Relaxed structures from a DFT study of an O vacancy near the interface of amorphous Al2O3 on bixbyite In2O3(001)

They can include metastable forms and reference structures, such as a clean host or a free molecule. Learned potentials proposed many of the starting structures, and made any amorphous part.

A reaction's end (Al44HIn48O137, charge +1), relaxed in r2SCAN:
230
Lattice="10.1571 0 0 0 10.1571 0 0 0 26.5713" pbc="T T T"
O 6.993 1.288 0.087
O 6.584 4.099 0.093
O 9.746 3.007 0.171
O 1.986 4.56 0.173
O 3.905 9.418 0.332
In 2.664 7.763 0.934
H 9.846 2.402 0.969
In 0.171 5.073 0.953
In 5.229 5.426 1.139
In 7.564 7.737 1.129
In 0.21 9.776 1.078
In 2.711 2.819 1.171
In 5.263 0.549 1.281
In 7.676 2.884 1.459
O 9.395 1.3 2.069
O 1.195 6.456 2.138
O 6.291 9.068 2.141
O 4.17 4.015 2.23
O 3.976 6.769 2.301
O 1.713 9.134 2.415
O 3.591 1.346 2.53
O 6.752 6.276 2.458
O 9.053 8.664 2.469
O 1.221 3.686 2.566
O 6.422 1.648 2.745
In 2.625 5.231 3.316
In 7.802 0.068 3.356
In 10.022 2.596 3.736
In 0.453 7.747 3.675
In 5.497 7.708 3.661
In 4.834 2.656 3.804
In 2.657 0.117 3.994
In 7.737 5.159 3.986
O 3.985 8.682 4.746
O 1.364 1.677 4.847
O 6.399 3.635 4.839
O 9.066 6.755 4.767
O 8.745 1.213 4.865
O 3.6 4.115 4.909
O 1.701 6.337 4.873
O 6.766 9.134 4.859
O 9.185 3.997 5.156
O 6.305 6.381 5.198
O 1.234 9.089 5.212
O 4.063 1.291 5.293
In 7.749 2.66 6.226
In 0.128 5.554 6.211
In 7.731 7.728 6.21
In 2.657 7.752 6.227
In 5.213 9.928 6.216
In 0.147 0.454 6.257
In 2.673 2.675 6.27
In 5.203 4.877 6.252
O 6.318 1.332 7.177
O 1.231 4.022 7.199
O 4.087 6.419 7.197
O 9.161 9.081 7.175
O 8.719 6.322 7.539
O 3.623 9.185 7.546
O 1.696 1.256 7.597
O 9.1 1.711 7.63
O 6.795 4.101 7.555
O 1.316 6.792 7.639
O 6.396 8.715 7.621
O 4.011 3.649 7.679
In 7.732 0.139 8.409
In 2.662 5.233 8.446
In 0.476 2.687 8.781
In 5.566 2.69 8.79
In 4.849 7.779 8.767
In 9.94 7.766 8.769
In 2.671 0.153 9.123
In 7.755 5.235 9.102
O 6.411 6.821 9.844
O 6.787 1.275 9.942
O 4.003 1.731 9.935
O 9.105 3.659 9.878
O 1.319 8.748 9.889
O 8.716 9.204 9.937
O 1.698 4.119 9.986
O 3.622 6.376 9.97
O 6.355 4.061 10.311
O 9.184 6.427 10.329
O 4.084 9.148 10.323
O 1.244 1.359 10.364
In 5.186 0.535 11.337
In 7.783 2.715 11.29
In 0.135 4.883 11.317
In 5.248 5.614 11.298
In 2.673 7.822 11.311
In 7.721 7.793 11.292
In 0.111 9.994 11.314
In 2.669 2.685 11.358
O 4.126 4.048 12.18
O 6.279 9.142 12.238
O 1.228 6.438 12.348
O 9.18 1.381 12.384
O 6.414 1.827 12.629
O 6.802 6.373 12.623
O 8.754 4.129 12.661
O 4.025 6.89 12.695
O 9.091 8.768 12.653
O 1.68 9.203 12.667
O 1.361 3.662 12.771
O 3.618 1.327 12.856
In 7.673 0.151 13.43
In 2.728 5.287 13.401
In 4.928 2.778 13.847
In 0.407 7.753 13.818
In 9.986 2.753 13.942
In 5.504 7.773 13.943
In 7.888 5.338 14.176
In 2.546 0.098 14.286
O 3.886 4.333 14.838
O 8.934 7.005 14.912
O 6.973 8.993 14.883
O 4.151 9.094 15.019
O 1.074 1.459 15.114
O 6.733 3.611 15.076
O 8.685 1.156 15.204
O 5.804 1.299 15.187
O 2.115 6.326 15.25
O 6.122 6.195 15.28
O 9.372 4.197 15.382
O 1.107 8.948 15.447
Al 7.263 2.042 15.787
Al 7.994 8.11 15.944
Al 4.769 0.218 16.074
Al 10.139 0.216 16.111
Al 6.01 4.759 16.243
O 3.347 1.232 16.323
Al 3.1 5 16.303
O 1.65 3.939 16.467
Al 1.722 7.38 16.665
Al 1.911 2.148 16.77
Al 0.091 4.822 16.766
O 9.126 9.095 16.927
O 4.643 4.118 17.166
O 0.187 6.551 17.262
O 7.467 4.908 17.378
O 7.043 7.658 17.354
O 5.645 10.011 17.529
O 0.608 1.134 17.557
O 7.336 2.121 17.553
O 3.046 6.276 17.597
O 1.444 8.598 17.996
Al 9.848 8.146 18.34
Al 8.023 3.531 18.42
O 9.795 4.003 18.388
Al 7.464 6.338 18.389
O 2.423 2.831 18.543
Al 5.874 8.458 18.475
Al 4.148 3.243 18.603
Al 6.539 0.892 18.707
O 4.196 8.242 18.958
O 5.95 6.518 19.245
Al 0.733 0.729 19.289
Al 3.809 6.434 19.296
Al 2.585 8.778 19.301
O 5.013 1.849 19.398
O 8.769 6.989 19.435
Al 1.095 3.609 19.48
O 6.832 9.447 19.575
O 9.736 9.532 19.636
O 6.915 3.946 19.713
O 4.205 4.6 19.718
O 2.429 0.3 19.793
O 7.71 1.478 20.034
O 2.201 7.269 20.115
O 0.28 2.196 20.22
Al 5.91 5.3 20.609
O 1.816 4.732 20.652
Al 8.218 9.885 20.658
Al 3.94 1.025 20.777
Al 6.498 2.584 20.915
O 4.384 6.359 21.213
Al 8.495 6.852 21.241
Al 1.551 6.335 21.442
O 3.099 2.445 21.548
Al 3.633 4.251 21.498
Al 9.31 2.309 21.635
O 5.564 1.22 21.744
O 7.265 5.731 21.706
O 5.446 3.942 21.791
O 7.852 8.432 21.82
O 3.732 9.506 21.78
O 9.14 0.57 22.038
O 9.996 6.196 21.957
O 7.788 3.006 22.091
Al 4.002 7.746 22.215
O 0.216 3.415 22.591
O 2.353 7.32 22.746
Al 1.906 2.837 22.912
O 1.46 0.96 22.997
Al 6.912 4.245 23.077
O 2.826 4.493 23.088
Al 2.92 0.004 23.194
Al 10.122 0.059 23.395
Al 9.936 5.005 23.364
Al 6.936 8.34 23.385
Al 5.72 1.193 23.486
O 5.215 7.785 23.528
O 0.108 8.56 23.94
O 4.093 0.925 24.127
O 6.882 10.053 24.07
O 6.178 2.729 24.174
O 8.43 4.677 24.17
O 6.103 5.402 24.15
O 7.946 7.372 24.441
O 0.869 5.854 24.506
Al 1.748 7.646 24.47
O 2.532 9.282 24.62
O 1.714 3.043 24.692
O 9.467 1.036 24.791
Al 4.867 6.418 24.88
Al 2.457 4.824 25.001
Al 7.471 5.776 25.269
O 3.146 6.765 25.321
Al 9.438 7.792 25.381
Al 7.894 0.419 25.47
Al 0.544 2.098 25.525
Al 5.354 3.236 25.634
O 4.234 4.611 25.592
Al 3.257 0.41 25.736
O 6.049 6.785 26.271
O 0.876 8.033 26.31
O 8.598 9.155 26.324
O 4.263 1.97 26.449
O 1.626 1.065 26.529
O 8.81 6.319 26.533

A reaction's end (Al44HIn48O137, charge +1), relaxed in HSE06:
230
Lattice="10.1571 0 0 0 10.1571 0 0 0 26.5713" pbc="T T T"
O 1.548 1.109 0.018
O 9.584 3.239 0.082
O 6.484 3.931 0.248
O 2.046 4.495 0.164
O 3.857 9.446 0.352
In 0.212 5.078 0.782
In 2.673 7.755 0.927
In 7.578 7.722 1.145
In 0.198 9.803 1.099
In 7.854 2.639 1.18
In 2.677 2.773 1.221
In 5.273 5.38 1.194
In 5.253 0.535 1.276
O 9.289 1.24 2.136
O 1.161 6.403 2.105
O 6.285 9.05 2.141
O 4.133 4.009 2.253
O 3.984 6.754 2.295
O 1.698 9.12 2.42
H 8.458 4.022 2.539
O 6.781 6.26 2.495
O 9.051 8.643 2.472
O 3.617 1.32 2.554
O 1.227 3.65 2.592
O 6.469 1.68 2.662
In 2.601 5.202 3.303
In 7.793 0.079 3.359
In 0.458 7.724 3.65
In 10.033 2.567 3.725
In 5.494 7.711 3.66
In 4.873 2.652 3.776
In 2.666 0.1 4.002
In 7.725 5.206 4.079
O 1.373 1.653 4.849
O 6.417 3.647 4.829
O 9.073 6.764 4.786
O 3.991 8.679 4.751
O 8.751 1.224 4.882
O 3.618 4.103 4.91
O 1.7 6.33 4.853
O 6.768 9.139 4.858
O 9.195 3.998 5.139
O 6.291 6.403 5.227
O 1.237 9.075 5.206
O 4.09 1.295 5.282
In 7.763 2.66 6.227
In 0.141 5.55 6.21
In 2.659 7.745 6.22
In 7.739 7.749 6.224
In 5.218 9.934 6.221
In 0.158 0.45 6.257
In 2.689 2.67 6.258
In 5.192 4.869 6.253
O 6.334 1.335 7.177
O 1.244 4.02 7.192
O 4.081 6.414 7.196
O 9.168 9.087 7.18
O 6.799 4.102 7.543
O 8.726 6.324 7.533
O 3.63 9.179 7.54
O 1.708 1.258 7.592
O 9.114 1.712 7.629
O 1.319 6.786 7.628
O 6.399 8.727 7.622
O 4.017 3.646 7.68
In 7.744 0.148 8.411
In 2.668 5.232 8.443
In 0.487 2.689 8.777
In 5.575 2.692 8.786
In 4.851 7.778 8.761
In 9.949 7.765 8.767
In 2.679 0.153 9.119
In 7.763 5.234 9.095
O 6.414 6.817 9.834
O 6.795 1.285 9.934
O 4.014 1.728 9.934
O 9.114 3.662 9.873
O 1.327 8.748 9.883
O 8.726 9.202 9.926
O 1.7 4.12 9.977
O 3.628 6.38 9.962
O 6.365 4.065 10.298
O 9.191 6.426 10.318
O 4.086 9.15 10.314
O 1.254 1.359 10.354
In 5.194 0.536 11.328
In 7.789 2.72 11.286
In 0.143 4.886 11.312
In 5.254 5.613 11.289
In 2.681 7.823 11.308
In 7.725 7.793 11.28
In 0.118 9.998 11.302
In 2.679 2.688 11.351
O 4.13 4.053 12.174
O 6.294 9.149 12.22
O 9.182 1.381 12.375
O 1.238 6.437 12.354
O 6.419 1.825 12.618
O 6.807 6.373 12.606
O 9.097 8.774 12.629
O 8.765 4.131 12.651
O 4.033 6.888 12.685
O 1.684 9.205 12.653
O 3.623 1.33 12.847
O 1.367 3.665 12.757
In 7.681 0.149 13.419
In 2.741 5.287 13.403
In 4.932 2.768 13.84
In 0.4 7.765 13.797
In 9.997 2.75 13.93
In 5.516 7.767 13.929
In 7.893 5.331 14.165
In 2.553 0.09 14.276
O 3.896 4.32 14.831
O 8.938 6.999 14.882
O 6.987 8.979 14.859
O 4.171 9.104 14.985
O 1.072 1.444 15.095
O 6.74 3.605 15.071
O 8.685 1.147 15.194
O 5.81 1.303 15.185
O 6.14 6.185 15.263
O 2.143 6.302 15.258
O 9.377 4.184 15.365
O 1.112 8.934 15.424
Al 7.27 2.038 15.785
Al 7.997 8.092 15.927
Al 4.776 0.215 16.061
Al 10.148 0.2 16.095
Al 6.01 4.751 16.231
O 3.344 1.216 16.293
Al 3.102 4.981 16.302
O 1.651 3.918 16.456
Al 1.72 7.34 16.669
Al 1.916 2.13 16.759
Al 0.091 4.798 16.756
O 9.134 9.076 16.904
O 4.644 4.112 17.162
O 0.18 6.528 17.242
O 7.046 7.653 17.347
O 7.461 4.901 17.377
O 0.623 1.109 17.542
O 5.64 10.008 17.524
O 7.341 2.113 17.554
O 3.035 6.248 17.608
O 1.443 8.566 17.989
Al 9.844 8.137 18.324
Al 8.018 3.528 18.417
O 9.793 3.989 18.378
Al 7.462 6.333 18.385
O 2.426 2.821 18.533
Al 5.875 8.455 18.468
Al 4.149 3.239 18.602
Al 6.535 0.89 18.708
O 4.195 8.225 18.942
O 5.954 6.513 19.244
Al 0.737 0.717 19.278
Al 3.806 6.424 19.302
Al 2.587 8.762 19.291
O 5.008 1.842 19.394
O 8.777 6.976 19.421
Al 1.097 3.595 19.475
O 6.835 9.447 19.562
O 9.735 9.525 19.616
O 6.914 3.932 19.713
O 4.21 4.591 19.719
O 2.431 0.281 19.782
O 7.708 1.469 20.047
O 2.211 7.269 20.128
O 0.271 2.182 20.202
O 1.821 4.728 20.639
Al 5.905 5.293 20.607
Al 8.227 9.874 20.65
Al 3.929 1.02 20.777
Al 6.489 2.58 20.918
O 4.378 6.353 21.207
Al 8.507 6.834 21.227
Al 1.567 6.324 21.448
O 3.085 2.435 21.536
Al 3.621 4.225 21.493
Al 9.293 2.29 21.618
O 5.542 1.229 21.743
O 7.269 5.723 21.689
O 5.44 3.943 21.794
O 7.854 8.415 21.788
O 3.732 9.495 21.788
O 9.152 0.555 22.042
O 10.012 6.191 21.955
O 7.775 2.989 22.101
Al 3.999 7.733 22.219
O 0.204 3.402 22.562
O 2.362 7.3 22.769
Al 1.878 2.802 22.914
O 1.475 0.946 22.964
Al 6.916 4.244 23.078
O 2.8 4.454 23.082
Al 2.929 0 23.203
Al 6.918 8.341 23.336
Al 10.144 0.083 23.417
Al 9.966 4.989 23.354
Al 5.708 1.208 23.485
O 5.214 7.768 23.522
O 0.124 8.575 23.95
O 6.877 10.046 24.002
O 4.088 0.93 24.136
O 8.438 4.726 24.129
O 6.133 5.422 24.147
O 6.168 2.736 24.194
O 7.953 7.446 24.425
O 0.893 5.822 24.526
Al 1.767 7.646 24.498
O 2.515 9.305 24.636
O 1.654 3.012 24.692
O 9.462 1.048 24.817
Al 4.865 6.372 24.908
Al 2.459 4.754 24.982
Al 7.51 5.867 25.193
Al 7.897 0.346 25.398
O 3.167 6.792 25.371
Al 9.455 7.828 25.386
O 4.245 4.608 25.523
Al 0.431 2.212 25.644
Al 5.317 3.206 25.658
Al 3.212 0.441 25.751
O 6.081 6.719 26.295
O 0.887 8.026 26.313
O 8.616 9.155 26.34
O 4.206 1.958 26.459
O 8.811 6.354 26.501
O 6.927 1.153 26.558

A reaction's end (Al44HIn48O137, charge +1), relaxed in HSE06:
230
Lattice="10.1571 0 0 0 10.1571 0 0 0 26.5713" pbc="T T T"
O 1.567 1.1 0.003
O 6.938 1.177 0.027
O 9.591 3.204 0.098
O 2.04 4.54 0.194
O 6.508 3.952 0.264
O 3.856 9.42 0.367
In 0.188 5.007 0.922
In 5.059 5.349 1.006
In 2.635 7.776 0.989
In 7.556 7.783 1.053
In 0.189 9.8 1.1
In 2.669 2.767 1.215
In 5.246 0.516 1.302
In 7.869 2.67 1.288
H 7.436 5.358 1.646
O 1.212 6.419 2.134
O 9.291 1.187 2.158
O 6.958 5.999 2.202
O 6.251 8.964 2.159
O 4.114 4 2.261
O 4.039 6.755 2.294
O 1.673 9.128 2.444
O 9.019 8.605 2.461
O 3.598 1.312 2.563
O 1.228 3.646 2.6
O 6.442 1.608 2.706
In 2.598 5.182 3.341
In 7.801 0.047 3.386
In 9.977 2.589 3.731
In 0.431 7.712 3.669
In 5.403 7.758 3.7
In 4.865 2.637 3.787
In 2.614 0.131 4.022
In 7.804 5.068 4.047
O 9.059 6.729 4.795
O 3.93 8.707 4.779
O 8.724 1.198 4.913
O 1.333 1.674 4.858
O 6.404 3.603 4.868
O 3.611 4.093 4.919
O 1.69 6.326 4.879
O 6.724 9.13 4.869
O 6.288 6.361 5.041
O 1.2 9.073 5.22
O 4.059 1.297 5.3
O 9.21 3.956 5.265
In 5.195 4.867 6.232
In 0.132 5.545 6.248
In 7.724 7.728 6.197
In 2.626 7.75 6.244
In 5.188 9.944 6.247
In 0.131 0.452 6.272
In 7.749 2.638 6.273
In 2.668 2.671 6.272
O 6.309 1.323 7.211
O 1.251 4.021 7.226
O 4.096 6.418 7.175
O 9.142 9.074 7.183
O 8.699 6.331 7.541
O 1.692 1.252 7.602
O 6.779 4.115 7.557
O 6.383 8.701 7.607
O 3.611 9.174 7.56
O 9.097 1.69 7.671
O 4.012 3.649 7.683
O 1.311 6.782 7.655
In 7.723 0.129 8.425
In 2.674 5.222 8.452
In 0.477 2.686 8.792
In 5.559 2.699 8.802
In 4.844 7.773 8.767
In 9.929 7.768 8.774
In 2.665 0.155 9.132
In 7.75 5.237 9.106
O 6.405 6.821 9.848
O 6.782 1.282 9.946
O 4.001 1.729 9.944
O 9.105 3.667 9.882
O 1.313 8.749 9.891
O 8.712 9.199 9.939
O 1.696 4.12 9.995
O 3.623 6.38 9.961
O 6.357 4.066 10.312
O 9.181 6.427 10.327
O 4.079 9.15 10.322
O 1.246 1.36 10.367
In 5.186 0.537 11.335
In 7.783 2.72 11.292
In 0.137 4.889 11.319
In 5.248 5.616 11.299
In 2.673 7.824 11.31
In 7.718 7.793 11.293
In 0.109 9.999 11.31
In 2.67 2.69 11.362
O 4.124 4.056 12.181
O 6.286 9.151 12.229
O 9.176 1.384 12.38
O 1.233 6.441 12.358
O 6.413 1.828 12.625
O 6.801 6.375 12.617
O 9.091 8.777 12.639
O 8.76 4.133 12.658
O 4.028 6.891 12.688
O 1.68 9.208 12.658
O 1.363 3.669 12.77
O 3.619 1.334 12.855
In 7.674 0.155 13.423
In 2.736 5.289 13.407
In 4.929 2.774 13.844
In 0.398 7.769 13.801
In 9.992 2.754 13.935
In 5.51 7.772 13.935
In 7.892 5.335 14.172
In 2.55 0.095 14.278
O 3.898 4.329 14.835
O 8.937 7.004 14.887
O 6.982 8.986 14.863
O 4.167 9.11 14.992
O 1.072 1.451 15.099
O 6.739 3.613 15.073
O 8.685 1.155 15.196
O 5.809 1.31 15.187
O 6.136 6.192 15.269
O 2.14 6.309 15.258
O 9.378 4.19 15.373
O 1.111 8.941 15.426
Al 7.27 2.046 15.786
Al 7.997 8.101 15.927
Al 4.774 0.223 16.062
Al 10.148 0.209 16.097
Al 6.009 4.758 16.234
O 3.345 1.225 16.299
Al 3.105 4.99 16.304
O 1.654 3.927 16.461
Al 1.723 7.351 16.666
Al 1.916 2.14 16.762
Al 0.095 4.808 16.76
O 9.135 9.085 16.904
O 4.645 4.119 17.166
O 0.186 6.538 17.245
O 7.047 7.662 17.345
O 7.465 4.908 17.376
O 0.622 1.121 17.545
O 5.643 10.019 17.522
O 7.343 2.122 17.554
O 3.045 6.261 17.604
O 1.447 8.579 17.983
Al 9.847 8.147 18.32
Al 8.024 3.535 18.416
O 9.798 4 18.385
Al 7.462 6.341 18.38
O 2.427 2.83 18.539
Al 5.88 8.467 18.462
Al 4.15 3.247 18.605
Al 6.537 0.899 18.706
O 4.203 8.24 18.942
O 5.949 6.514 19.232
Al 0.741 0.73 19.279
Al 3.821 6.434 19.295
Al 2.592 8.775 19.28
O 5.009 1.849 19.395
O 8.776 6.988 19.415
Al 1.102 3.607 19.483
O 6.841 9.454 19.558
O 9.742 9.535 19.613
O 6.917 3.939 19.71
O 4.212 4.598 19.725
O 2.434 0.292 19.781
O 7.709 1.475 20.04
O 2.22 7.277 20.113
O 0.277 2.193 20.208
Al 5.908 5.297 20.601
Al 8.235 9.89 20.642
O 1.828 4.736 20.653
Al 3.932 1.033 20.778
Al 6.5 2.586 20.915
O 4.391 6.365 21.202
Al 8.508 6.847 21.219
Al 1.563 6.342 21.43
O 3.091 2.444 21.549
Al 3.629 4.234 21.505
Al 9.316 2.305 21.633
O 5.551 1.237 21.742
O 7.27 5.736 21.68
O 5.452 3.947 21.793
O 7.866 8.433 21.781
O 3.736 9.516 21.783
O 10.011 6.202 21.94
O 9.166 0.567 22.039
O 7.789 2.999 22.093
Al 4 7.754 22.191
O 0.226 3.416 22.575
O 2.366 7.317 22.739
Al 1.901 2.822 22.945
O 1.485 0.961 22.997
Al 6.922 4.25 23.067
O 2.841 4.458 23.111
Al 2.938 0.008 23.207
Al 6.942 8.367 23.328
Al 10.149 0.092 23.42
Al 9.97 5.007 23.35
Al 5.712 1.213 23.482
O 5.229 7.795 23.494
O 0.141 8.584 23.948
O 6.885 10.063 24.012
O 4.096 0.936 24.144
O 8.436 4.733 24.112
O 6.121 5.419 24.136
O 6.189 2.731 24.198
O 7.962 7.447 24.407
O 0.889 5.862 24.502
Al 1.777 7.637 24.472
O 2.556 9.278 24.63
O 1.664 3.045 24.718
O 9.467 1.062 24.809
Al 4.893 6.446 24.837
Al 2.472 4.798 25.011
Al 7.515 5.868 25.178
O 3.179 6.729 25.298
Al 7.9 0.392 25.409
Al 9.476 7.811 25.375
Al 0.442 2.212 25.642
O 4.273 4.57 25.605
Al 5.368 3.157 25.687
Al 3.221 0.422 25.759
O 6.059 6.758 26.252
O 0.902 8.042 26.319
O 8.621 9.168 26.309
O 4.226 1.93 26.48
O 8.807 6.358 26.488
